Relaxed structures: Bi3Ti on amorphous HfO2

The learned potential PET-MAD made the oxide and the electrode by melting and quenching. DFT then relaxed the atoms toward forces of 0.1 eV/Å.

A periodic stack of oxide and electrode (Bi29Hf42O84Ti10), relaxed in r2SCAN:
165
Lattice="10.5 0 0 0 10.5 0 0 0 27.3004" pbc="T T T"
O 8.663 3.052 0.117
Hf 3.688 5.666 0.07
Hf 5.229 0.146 0.342
O 6.731 9.206 0.876
O 0.98 2.203 0.991
Hf 6.69 7.03 0.95
O 10.403 7.713 1.176
O 5.342 5.657 1.495
O 3.156 4.302 1.617
O 0.36 4.683 1.603
O 8.766 0.741 1.683
O 2.952 6.875 1.657
O 1.587 9.98 1.745
O 4.315 9.523 1.787
Hf 10.055 9.589 2.031
O 5.773 1.128 2.145
O 8.262 6.431 2.243
Hf 1.695 3.275 2.561
Hf 10.205 6.238 2.602
Hf 2.851 8.653 2.763
O 6.234 7.671 2.924
Hf 4.069 5.489 3.037
Hf 6.514 9.665 2.98
O 8.542 8.867 3.192
Hf 8.826 1.903 3.448
O 2.697 1.729 3.456
O 0.895 7.695 3.532
O 10.248 0.239 3.739
Hf 4.691 1.74 3.718
O 0.09 2.985 3.762
O 4.971 3.798 3.782
O 2.292 4.745 4.053
O 3.84 7.271 4.095
O 7.55 0.585 4.24
O 7.721 3.387 4.193
Hf 7.777 7.122 4.284
O 4.969 10.291 4.299
O 9.354 5.649 4.398
O 2.213 9.635 4.574
Hf 1.191 1.014 5.048
O 6.193 6.085 5.141
O 6.997 8.866 5.196
Hf 8.902 10.006 5.447
O 9.477 8.037 5.504
Hf 1.029 8.211 5.493
O 9.572 1.766 5.564
O 5.471 1.961 5.634
Hf 9.355 3.918 5.633
Hf 6.119 3.965 5.577
O 2.17 2.463 6.013
Hf 2.27 4.437 6.026
Hf 4.386 7.01 5.977
Hf 5.819 10.327 6.176
O 2.345 6.845 6.275
O 0.394 10.048 6.261
O 4.282 4.912 6.415
O 0.421 4.619 6.595
O 7.73 4.165 6.689
O 4.714 8.779 6.739
O 7.722 10.497 7.047
Ti 7.73 0.149 8.917
Bi 5.332 1.547 9.351
Bi 1.861 1.587 9.387
Bi 10.152 9.288 9.592
Bi 9.248 2.434 9.818
Bi 5.657 9.016 9.856
Bi 9.35 6.311 10.216
Bi 8.014 8.783 11.753
Ti 10.338 0.53 11.943
Bi 3.155 7.157 11.857
Bi 2.579 10.197 11.92
Bi 1.895 2.986 12.077
Bi 0.533 5.999 12.713
Bi 4.696 1.784 12.939
Bi 8.171 2.114 12.897
Bi 10.475 9.187 14.241
Bi 0.28 2.119 14.834
Bi 3.464 8.422 14.872
Bi 6.459 7.447 15.225
Bi 2.529 5.252 15.595
Bi 7.578 0.491 15.702
Bi 6 4.135 15.824
Bi 3.76 1.409 15.9
Bi 9.354 5.551 16.061
Ti 1.073 7.693 16.39
Ti 8.86 8.344 16.56
Ti 8.722 2.923 16.762
Ti 0.061 10.464 16.969
Ti 5.941 1.771 18.008
Bi 6.227 8.798 18.002
Bi 2.702 9.368 18.094
Bi 0.646 2.393 18.385
Bi 2.396 6.143 18.523
Ti 8.364 0.418 18.558
Bi 5.284 4.785 18.701
Ti 10.114 5.339 18.907
Bi 10.172 8.367 19.02
Ti 7.663 6.417 19.055
Bi 7.952 3.333 19.515
O 5.032 1.418 19.657
O 8.287 10.47 20.503
Hf 4.146 2.751 20.919
O 0.089 5.211 20.857
O 7.556 6.913 20.912
Hf 6.351 0.459 20.958
O 5.618 9.203 21.084
O 2.886 4.362 21.231
Hf 1.031 3.459 21.306
O 4.928 6.574 21.297
O 2.401 1.869 21.369
Hf 9.999 0.014 21.526
O 1.415 9.877 21.849
O 10.202 1.994 21.92
Hf 9.171 6.223 21.914
O 4.672 1.098 22.218
O 5.277 3.896 22.18
Hf 6.178 7.742 22.274
O 9.767 8.412 22.267
O 7.12 1.479 22.621
O 8.54 4.448 22.633
Hf 3.951 5.553 22.594
Hf 2.91 0.443 22.803
O 2.19 6.426 23.02
Hf 1.227 8.176 23.032
Hf 6.944 3.401 23.145
O 0.969 3.63 23.321
O 6.933 9.452 23.401
O 9.601 0.227 23.501
O 7.873 7.027 23.572
O 10.344 6.327 23.74
O 3.008 9.083 23.667
O 4.882 7.126 23.848
Hf 10.006 2.259 24.02
Hf 8.802 8.871 24.211
O 3.389 4.428 24.267
O 2.529 1.454 24.43
Hf 6.587 0.613 24.555
Hf 1.392 5.18 24.62
O 5.507 2.442 24.702
O 6.993 4.66 24.738
O 0.433 8.77 24.7
O 8.078 2.253 24.814
O 9.883 4.071 25.137
Hf 8.691 5.855 25.159
Hf 3.978 8.234 25.33
Hf 3.648 2.828 25.471
O 5.125 9.944 25.628
O 8.073 10.212 25.583
O 2.502 6.715 25.867
O 8.989 7.729 25.906
O 0.095 1.672 25.962
O 2.032 3.961 26.314
Hf 6.814 3.608 26.411
O 0.156 5.861 26.395
O 2.333 9.194 26.514
Hf 0.557 7.884 26.559
O 4.858 4.046 26.729
O 6.651 1.442 26.84
O 4.993 7.2 26.808
Hf 8.765 1.017 26.955
O 7.56 5.551 26.96
O 3.539 1.308 27.088
Hf 0.089 3.742 27.09
Hf 1.653 0.476 27.197
O 10.241 9.974 27.263

A periodic stack of oxide and electrode (Bi29Hf42O84Ti10), relaxed in r2SCAN:
165
Lattice="10.5 0 0 0 10.5 0 0 0 26.8483" pbc="T T T"
O 0.476 0.812 0.033
O 6.459 8.753 0.098
O 9.056 7.972 0.268
Hf 7.418 0.015 0.362
O 4.441 1.137 0.363
O 7.011 1.924 0.762
Hf 2.288 7.376 0.845
O 0.8 5.677 0.851
O 3.602 9.004 0.988
O 3.723 3.382 1.347
O 9.054 10.329 1.619
O 2.14 0.963 1.716
O 9.331 3.151 1.752
O 3.951 6.551 1.788
O 6.73 6.777 1.754
Hf 5.295 8.302 1.78
Hf 0.083 1.33 1.95
O 5.982 4.015 1.875
O 1.112 8.313 2.051
O 6.357 10.027 2.184
Hf 3.933 1.512 2.323
Hf 9.69 8.351 2.275
Hf 0.02 4.747 2.519
Hf 7.404 2.845 2.633
O 9.189 6.345 2.609
Hf 4.095 4.768 2.751
O 0.797 2.876 3.165
O 2.076 5.187 3.256
O 0.321 0.168 3.637
O 5.864 1.65 3.599
O 3.553 0.077 3.739
Hf 7.294 6.501 3.702
O 8.22 8.512 3.768
O 8.467 1.446 3.872
O 3.542 2.9 3.906
O 7.979 4.392 3.912
O 5.68 8.017 3.864
Hf 7.135 10.372 4.086
O 5.425 5.292 4.263
O 0.282 8.014 4.284
O 0.107 4.975 4.662
O 2.891 7.915 4.749
Hf 1.884 9.752 4.739
Hf 1.752 3.37 4.848
Hf 1.542 6.42 5.133
Hf 9.953 0.975 5.345
Hf 4.244 1.219 5.415
O 1.866 1.466 5.42
O 8.349 6.55 5.5
O 5.775 10.27 5.537
Hf 4.654 8.454 5.58
Hf 8.735 4.507 5.747
O 8.489 10.129 5.734
O 2.762 4.935 5.837
Hf 9.537 8.263 5.798
O 9.945 2.869 6.006
Hf 5.057 4.805 6.234
O 0.434 9.852 6.171
O 3.377 9.981 6.233
O 4.556 2.839 6.444
O 6.975 4.371 6.572
O 5.013 6.864 6.593
O 0.417 6.986 6.622
Bi 9.064 7.416 9.166
Bi 2.312 7.304 9.328
Bi 0.775 4.534 9.365
Bi 4.702 5.19 9.431
Bi 8.97 2.192 10.052
Bi 5.993 7.946 10.171
Bi 0.025 9.815 10.191
Bi 2.959 2.814 10.816
Bi 6.784 0.395 11.546
Ti 0.22 6.523 11.58
Ti 3.027 5.528 11.693
Ti 8.265 8.34 11.85
Bi 8.037 5.336 11.905
Ti 0.031 3.713 11.98
Bi 3.007 8.268 12.267
Ti 9.454 0.657 12.485
Bi 1.565 1.582 13.321
Bi 5.043 4.409 13.434
Bi 10.205 8.556 13.816
Bi 6.207 7.928 13.899
Bi 1.352 5.37 14.017
Bi 5.099 1.26 14.082
Bi 8.708 2.815 14.164
Ti 7.794 0.098 14.652
Ti 9.066 5.655 14.745
Ti 3.834 6.542 15.039
Bi 3.098 9.529 15.276
Ti 0.335 0.27 15.382
Ti 0.729 3.133 15.702
Bi 6.582 4.721 16.324
Bi 9.502 8.016 16.863
Bi 6.392 8.92 16.902
Bi 6.024 1.602 17.012
Bi 2.654 4.527 17.323
Bi 2.33 1.193 17.443
Bi 9.241 1.313 17.426
Bi 9.703 4.747 17.482
Bi 2.195 7.684 17.527
Bi 5.09 6.49 18.201
O 7.697 3.184 19.758
O 6.421 10.327 19.989
O 1.512 2.478 20.282
O 5.048 2.499 20.573
Hf 6.931 1.604 20.745
Hf 3.229 1.69 20.749
O 4.382 7.878 20.665
O 0.337 0.134 21.028
Hf 7.99 4.651 21.033
O 4.728 5.166 21.004
O 1.857 5.764 20.996
O 7.304 6.5 20.975
O 9.94 4.205 21.236
Hf 5.244 9.519 21.334
O 3.479 10.377 21.298
Hf 10.424 2.076 21.393
O 9.742 7.444 21.615
Hf 3.486 6.55 21.777
O 8.558 1.327 21.948
Hf 0.335 5.803 22.17
Hf 0.159 9.175 22.237
O 7.026 3.4 22.322
Hf 4.992 3.813 22.296
O 6.033 0.754 22.467
O 1.736 7.863 22.538
O 3.405 2.476 22.58
Hf 7.875 7.382 22.663
O 6.15 8.545 22.912
O 8.608 5.488 23.08
O 0.727 2.165 23.166
O 8.856 9.169 23.227
O 3.462 4.875 23.278
O 5.957 5.264 23.646
O 1.022 4.883 23.792
O 3.989 7.342 23.76
Hf 7.364 1.158 23.911
Hf 2.325 3.238 24.148
O 0.628 9.825 24.151
O 8.826 2.6 24.444
Hf 7.594 4.249 24.485
Hf 2.193 8.146 24.525
O 0.134 7.172 24.595
O 6.27 2.624 24.816
O 7.692 7.653 24.862
Hf 5.497 8.734 24.882
Hf 4.444 5.596 24.967
O 2.238 1.426 25.142
Hf 0.033 1.526 25.064
O 3.641 9.506 25.118
Hf 9.547 8.751 25.224
O 6.403 10.49 25.23
O 8.84 0.218 25.531
O 3.828 3.742 25.544
O 0.679 3.387 25.701
Hf 0.335 5.357 25.715
O 2.47 6.431 25.759
O 8.809 5.3 25.892
O 5.289 7.052 26.042
O 6.321 4.819 26.152
O 1.438 8.807 26.354
Hf 2.561 0.145 26.647
Hf 7.331 6.676 26.652
Hf 5.337 3.043 26.823

A periodic stack of oxide and electrode (Bi29Hf42O84Ti10), relaxed in r2SCAN:
165
Lattice="10.5 0 0 0 10.5 0 0 0 27.2499" pbc="T T T"
Hf 2.9 6.375 0.003
O 6.076 0.4 0.095
Hf 2.507 9.582 0.065
O 0.771 0.073 0.185
Hf 0.834 3.765 0.495
O 7.466 2.462 0.782
Hf 5.726 9.054 0.882
O 6.749 4.994 1.223
O 9.3 5.678 1.195
O 4.393 2.313 1.39
O 9.92 2.622 1.364
O 1.484 5.641 1.391
Hf 9.887 0.388 1.59
O 4.062 5.797 1.643
O 7.098 7.537 1.557
O 1.877 8.426 1.74
O 3.738 10.163 1.661
O 9.576 8.824 1.791
Hf 6.153 1.397 1.915
O 2.104 3.298 2.066
Hf 8.32 3.884 2.091
Hf 0.158 7.144 2.08
O 7.004 10.047 2.218
O 4.921 8.106 2.548
O 1.093 0.621 2.655
Hf 5.847 6.211 2.658
Hf 3.063 1.653 2.98
Hf 2.8 4.955 3.144
O 7.616 2.157 3.237
Hf 3.205 8.705 3.273
Hf 8.033 8.8 3.409
O 5.018 1.004 3.61
O 1.964 6.959 3.631
O 9.34 0.013 3.69
O 9.524 4.375 3.676
O 6.856 4.627 3.653
O 9.646 7.168 3.848
O 3.878 3.324 4.085
O 7.08 7.19 4.136
O 4.457 5.867 4.221
O 2.883 10.428 4.292
Hf 0.704 0.258 4.656
O 1.587 2.167 4.656
O 1.607 4.752 4.805
Hf 8.315 5.68 4.881
O 7.105 9.989 4.945
Hf 8.011 1.324 4.996
O 4.451 8.555 5.231
O 0.842 8.877 5.348
Hf 4.901 0.132 5.425
Hf 5.98 3.809 5.394
Hf 10.427 3.55 5.514
Hf 1.05 6.852 5.455
O 9.889 1.475 5.737
O 8.199 3.534 5.685
O 6.235 1.827 5.865
Hf 2.863 3.114 6.058
O 6.6 5.618 6.118
O 9.971 5.647 6.084
Hf 4.593 6.677 6.056
O 3.681 1.361 6.415
O 4.392 4.383 6.513
O 2.684 6.73 6.527
O 1.168 3.385 7.048
Bi 5.541 9.701 8.633
Bi 8.606 6.397 8.828
Bi 5.563 6.769 9.178
Bi 2.562 9.704 9.163
Bi 8.714 3.447 9.627
Bi 1.807 4.099 10.005
Bi 3.643 1.386 10.977
Bi 2.331 7.13 10.951
Bi 9.454 7.798 11.319
Bi 6.866 0.663 11.645
Ti 10.012 4.929 11.676
Bi 0.368 1.848 11.833
Bi 6.66 4.201 11.769
Bi 5.918 7.731 12.201
Bi 3.108 4.275 12.923
Bi 1.926 9.417 13.36
Ti 8.056 6.359 13.629
Ti 4.942 10.195 13.558
Ti 2.821 1.541 13.796
Ti 3.447 7.187 13.827
Ti 5.478 2.439 14.043
Bi 0.539 6.241 14.138
Bi 8.176 9.373 14.16
Ti 0.665 3.191 14.365
Bi 8.393 3.555 14.351
Bi 5.412 5.199 15.031
Bi 0.648 0.685 15.704
Ti 5.927 7.942 15.696
Ti 3.522 9.931 15.846
Bi 6.345 0.515 16.045
Bi 3.275 2.685 16.359
Bi 8.682 6.746 16.559
Bi 2.994 7.098 16.677
Bi 0.692 4.471 16.846
Bi 6.159 5.682 18.004
Bi 1.447 9.403 18.088
Bi 7.128 8.818 18.356
Bi 4.184 0.133 18.741
Ti 4.518 7.827 18.881
O 4.002 7.351 20.615
O 4.007 3.718 20.748
O 0.775 6.092 20.742
O 1.065 2.443 21.046
O 0.569 9.551 21.006
O 6.438 2.191 21.14
O 9.164 4.103 21.247
O 6.385 5.725 21.166
Hf 4.442 1.91 21.268
Hf 0.609 4.285 21.62
O 8.791 7.78 21.623
Hf 0.274 7.699 21.703
Hf 4.261 5.44 21.756
Hf 0.444 0.785 21.924
Hf 7.348 4.025 21.86
O 6.072 9.404 21.864
O 3.091 0.306 22.004
Hf 6.957 7.534 22.106
Hf 3.94 8.89 22.124
O 8.996 0.817 22.206
Hf 7.073 0.862 22.744
O 2.502 4.98 22.671
O 2.1 8.217 22.806
O 4.875 7.118 23.006
O 5.01 1.367 23.14
O 5.281 4.417 23.122
O 7.84 5.342 23.439
O 7.365 2.763 23.572
O 0.295 4.125 23.622
O 0.014 6.857 23.628
O 1.202 1.137 23.775
O 7.062 8.019 24.052
O 4.315 9.373 24.098
Hf 3.274 0.743 24.181
O 7.307 0.17 24.64
O 3.256 2.804 24.602
Hf 2.142 4.479 24.619
Hf 6.422 4.313 24.734
Hf 9.511 5.376 24.708
Hf 1.321 8.006 24.716
O 10.139 9.435 24.66
Hf 5.176 7.721 24.972
O 2.923 6.487 25.068
O 2.05 9.79 25.251
Hf 8.329 9.015 25.386
Hf 0.231 0.838 25.587
O 9.315 2.156 25.555
O 5.797 5.938 25.813
O 5.757 2.806 25.91
O 9.009 7.1 25.877
O 8.09 4.618 25.984
O 0.585 4.987 26.004
Hf 7.509 1.582 26.194
O 3.65 0.681 26.267
O 1.499 2.365 26.516
O 6.669 8.285 26.484
Hf 3.893 2.576 26.689
O 3.021 4.443 26.677
O 1.434 7.752 26.735
O 4.13 8.139 26.927
O 8.794 10.494 26.865
Hf 7.587 6.301 27.156

A periodic stack of oxide and electrode (Bi29Hf42O84Ti10), relaxed in r2SCAN:
165
Lattice="10.5 0 0 0 10.5 0 0 0 27.1054" pbc="T T T"
Hf 5.394 4.02 0.043
O 9.748 10.138 0.024
O 8.966 7.738 0.094
Hf 1.3 9.533 0.118
O 4.921 0.096 0.272
Hf 3.265 6.596 0.301
Hf 3.157 1.618 0.445
Hf 7.218 6.679 0.578
O 1.226 0.954 0.738
O 8.986 5.473 1.016
O 2.962 8.527 0.99
O 7.391 9.871 0.956
O 8.903 2.255 1.063
O 5.224 7.278 1.178
O 4.019 4.987 1.344
O 1.419 6.046 1.291
Hf 6.781 1.287 1.447
O 4.911 2.417 1.621
O 6.605 4.838 1.562
Hf 4.796 9.221 1.762
O 2.416 3.005 2.135
Hf 9.119 8.976 2.054
O 0.706 9.144 2.122
O 3.214 0.42 2.247
Hf 8.562 3.93 2.198
O 7.546 7.583 2.407
Hf 1.791 4.846 2.831
O 5.786 0.132 2.94
O 7.303 2.481 2.995
Hf 5.276 5.164 3.127
O 10.364 3.77 3.157
O 8.761 10.472 3.219
Hf 3.708 2.175 3.464
O 3.392 5.8 3.629
O 4.025 8.811 3.61
Hf 2.04 9.821 3.554
O 9.547 7.812 3.84
O 7.558 4.893 3.901
O 0.915 0.752 4.279
O 5.12 3.48 4.254
O 5.631 6.645 4.432
Hf 7.655 7.022 4.378
O 0.997 5.79 4.571
Hf 0.288 2.535 4.702
O 2.236 3.38 4.696
O 3.61 0.709 4.798
Hf 5.295 10.077 4.947
Hf 7.074 2.949 5.014
O 1.883 8.352 4.989
O 7.115 8.935 4.974
O 8.927 1.972 5.149
Hf 8.497 10.423 5.14
Hf 3.768 7.346 5.173
O 6.6 1.021 5.586
Hf 0.059 7.597 5.589
O 8.747 6.497 5.998
Hf 1.8 4.914 6.143
O 9.81 9.353 6.145
O 4.626 8.742 6.22
O 0.156 3.615 6.486
O 3.373 5.978 6.526
O 7.645 4 6.572
O 0.519 6.17 7.099
Hf 9.226 4.96 7.217
Bi 4.851 3.969 8.646
Bi 5.313 6.938 9.202
Bi 8.331 6.932 9.457
Bi 8.589 10.379 9.584
Bi 8.413 3.193 9.791
Bi 2.91 4.756 10.908
Ti 6.33 4.845 11.134
Bi 1.04 7.323 11.087
Bi 0.743 10.449 11.077
Bi 4.832 2.19 11.288
Bi 0.286 3.022 11.724
Bi 7.1 0.167 12.218
Bi 9.051 5.774 12.197
Bi 5.051 7.245 12.304
Ti 7.158 3.067 12.997
Ti 4.514 4.499 13.481
Bi 2.113 6.696 14.048
Ti 7.142 5.726 14.218
Bi 10.172 9.995 14.198
Bi 2.822 9.861 14.393
Bi 2.073 3.301 14.538
Bi 5.082 1.805 14.672
Bi 6.762 8.702 14.806
Ti 7.766 0.857 15.127
Bi 8.908 3.442 15.207
Bi 9.612 6.931 15.442
Bi 4.879 6.339 15.881
Ti 0.557 1.863 16.451
Ti 6.267 3.603 16.588
Ti 3.289 2.135 16.97
Bi 9.535 9.987 17.308
Bi 2.483 9.94 17.387
Bi 6.285 0.824 17.77
Bi 0.512 4.565 17.924
Ti 8.871 2.279 18.246
Bi 4.019 4.619 18.232
Bi 7.884 5.157 18.283
Bi 1.652 2.03 19.258
O 9.051 1.262 19.906
Ti 6.13 3.605 20.014
O 0.344 8.448 20.215
Hf 10.477 10.3 20.534
O 5.487 1.966 20.811
Hf 7.364 1.034 21.028
O 7.629 3.229 21.044
O 4.008 7.706 21.057
O 5.782 5.068 21.171
O 1.757 5.668 21.155
Hf 3.814 5.792 21.441
Hf 0.077 6.855 21.366
O 6.282 9.713 21.507
O 3.285 3.73 21.637
O 8.505 7.114 21.55
O 8.814 10.023 21.684
O 3.289 0.399 21.782
Hf 1.211 3.767 21.983
O 9.839 4.927 21.995
Hf 7.743 5.125 22.058
Hf 4.362 9.269 22.165
O 0.716 0.111 22.39
Hf 4.246 2.133 22.434
Hf 7.515 8.501 22.674
O 10.305 2.566 22.905
O 7.573 1.296 23.011
O 0.664 7.519 23.035
O 6.843 6.531 23.286
O 3.755 6.126 23.445
Hf 9.57 0.712 23.495
O 2.488 2.356 23.596
O 2.862 8.904 23.637
O 5.593 8.588 23.744
O 5.324 3.098 23.783
O 7.828 4.024 23.773
O 1.317 4.644 23.783
Hf 2.191 0.326 23.887
O 4.432 0.507 23.933
O 8.645 9.31 24.159
Hf 9.742 4.109 24.354
Hf 2.045 7.136 24.357
Hf 6.875 2.219 24.718
Hf 5.515 6.596 24.821
O 9.679 6.028 24.9
O 0.488 0.51 24.992
O 8.958 1.999 25.112
Hf 2.797 3.87 25.117
O 6.682 0.231 25.415
Hf 4.829 9.742 25.442
O 3.932 7.728 25.694
O 4.282 5.191 25.852
O 1.943 5.659 25.943
O 1.042 7.929 26.019
O 2.838 10.45 25.981
O 6.65 5.442 26.147
O 6.565 8.034 26.068
Hf 8.109 9.404 26.133
O 4.178 2.69 26.164
O 1.756 2.749 26.331
O 10.15 3.983 26.325
Hf 10.316 1.916 26.741
Hf 10.4 6.074 26.715
O 6.739 2.545 26.775

A periodic stack of oxide and electrode (Bi29Hf42O84Ti10), relaxed in r2SCAN:
165
Lattice="10.5 0 0 0 10.5 0 0 0 27.7365" pbc="T T T"
Hf 6.075 4.387 0.009
Hf 2.34 5.238 0.015
Hf 1.283 1.683 0.264
Hf 10.319 8.975 0.477
Hf 7.808 1.618 0.669
O 9.767 2.474 0.683
O 7.88 5.507 0.723
O 5.83 2.452 0.843
O 1.233 10.304 1.13
O 8.954 10.417 1.238
O 0.087 4.976 1.416
O 8.993 7.805 1.438
O 6.404 0.022 1.566
O 1.04 7.84 1.713
O 3.861 9.598 1.725
O 6.619 7.601 1.802
O 2.603 5.675 1.932
O 5.633 4.921 1.966
O 1.265 2.448 2.178
O 7.841 3.125 2.212
Hf 7.906 9.175 2.48
Hf 9.854 3.373 2.64
O 3.981 1.579 2.83
Hf 7.28 5.837 2.756
Hf 2.146 9.218 2.761
Hf 5.609 3.07 2.865
Hf 0.985 6.068 2.917
Hf 5.121 10.45 3.208
O 9.262 5.319 3.522
O 1.468 0.279 3.796
Hf 2.321 2.368 3.803
O 1.115 4.165 4.006
O 9.237 9.509 4.022
O 6.295 1.574 4.07
O 9.367 2.076 4.092
O 3.994 3.63 4.131
O 6.593 9.404 4.059
O 1.429 7.724 4.216
O 3.818 9.245 4.248
O 6.709 4.299 4.324
O 7.553 7.036 4.402
Hf 10.284 0.524 4.963
O 1.213 2.056 5.535
Hf 7.547 2.504 5.469
Hf 8.797 5.814 5.506
O 4.872 6.269 5.606
Hf 7.773 9.079 5.697
Hf 4.679 4.346 5.832
Hf 4.413 8.127 5.828
O 0.33 5.872 5.875
O 8.298 0.582 5.996
O 9.043 3.862 6.05
Hf 0.921 3.934 6.231
Hf 0.872 7.851 6.219
O 9.156 7.683 6.287
O 0.275 9.796 6.543
O 6.038 3.096 6.591
O 2.822 4.222 6.557
O 6.041 8.855 6.633
O 2.739 8.048 6.801
Ti 10.193 10.007 8.449
Bi 0.578 2.923 9.125
Bi 8.605 5.472 9.193
Bi 8.385 1.519 9.401
Bi 0.662 7.469 9.427
Bi 7.797 8.581 9.385
Bi 1.991 0.179 9.848
Ti 9.945 9.613 11.215
Bi 7.133 5.053 11.923
Ti 9.74 6.399 11.866
Bi 1.26 4.221 11.998
Bi 8.117 1.27 12.506
Bi 7.659 8.286 12.545
Bi 0.986 1.007 12.731
Bi 1.296 8.039 12.966
Bi 4.629 0.707 13.328
Ti 9.248 3.87 13.351
Bi 4.391 7.922 13.617
Bi 3.975 4.227 13.937
Bi 0.189 5.829 15.017
Ti 2.553 1.649 15.114
Bi 7.108 4.158 15.333
Bi 7.088 0.551 15.588
Bi 10.446 2.664 15.649
Bi 7.239 7.775 15.789
Bi 1.456 9.51 15.85
Ti 4.871 6.093 16.013
Ti 4.385 9.886 16.088
Ti 4.846 2.218 16.155
Ti 2.504 4.247 16.532
Bi 2.642 7.236 17.692
Bi 9.68 7.078 17.867
Bi 2.495 1.366 17.985
Bi 8.498 2.864 18.171
Bi 4.768 4.215 18.424
Ti 7.368 5.504 18.403
Bi 5.517 7.961 18.464
Bi 5.464 0.822 18.636
Bi 0.759 4.308 18.818
O 7.359 5.466 20.142
O 2.997 2.489 20.988
O 0.403 6.872 21.241
O 0.006 0.298 21.597
O 2.132 9.303 21.595
O 7.638 2.149 21.661
O 8.77 8.8 21.656
Hf 1.988 0.942 21.779
Hf 7.499 4.29 21.783
O 9.439 4.264 21.782
O 5.297 7.909 21.765
O 5.465 3.56 21.884
O 6.698 10.255 21.9
O 4.057 0.368 21.955
Hf 0.614 5.113 22.007
Hf 0.235 8.648 21.974
Hf 8.6 0.487 22.404
Hf 5.75 1.485 22.399
Hf 3.537 3.588 22.479
O 2.712 5.407 22.46
Hf 3.948 8.98 22.559
Hf 7.068 8.269 22.669
O 1.323 2.963 22.752
O 7.323 6.208 22.814
O 1.89 0.619 23.797
O 4.319 2.246 23.824
O 9.503 1.593 23.938
O 7.574 3.983 23.85
O 8.192 9.582 23.944
O 0.575 5.933 23.982
O 0.296 8.622 23.993
O 6.892 1.237 24.055
O 2.928 8.06 24.194
O 5.155 9.412 24.191
O 4.688 6.059 24.357
Hf 2.596 5.868 24.468
Hf 0.752 2.324 24.578
Hf 6.685 5.635 24.682
O 6.725 7.723 24.831
O 2.648 3.859 24.878
Hf 8.034 2.562 25.161
Hf 1.759 9.623 25.208
Hf 10.05 7.19 25.425
Hf 6.874 10.037 25.359
O 9.882 3.462 25.545
Hf 4.656 7.797 25.634
O 5.902 3.749 25.689
Hf 4.229 2.671 25.839
O 8.462 5.926 25.921
O 0.894 0.852 26.13
O 5.367 0.966 26.158
O 3.075 6.556 26.381
O 3.418 9.388 26.424
O 7.972 0.868 26.492
O 0.783 8.485 26.501
O 0.466 5.973 26.732
O 8.802 8.478 26.654
O 5.872 6.259 26.779
O 5.936 8.94 26.989
O 7.837 3.373 27.113
O 1.304 3.579 27.269
Hf 9.676 4.462 27.319
O 3.233 1.526 27.433
O 4.011 4.16 27.406
Hf 7.409 7.357 27.605
Hf 4.547 10.466 27.702
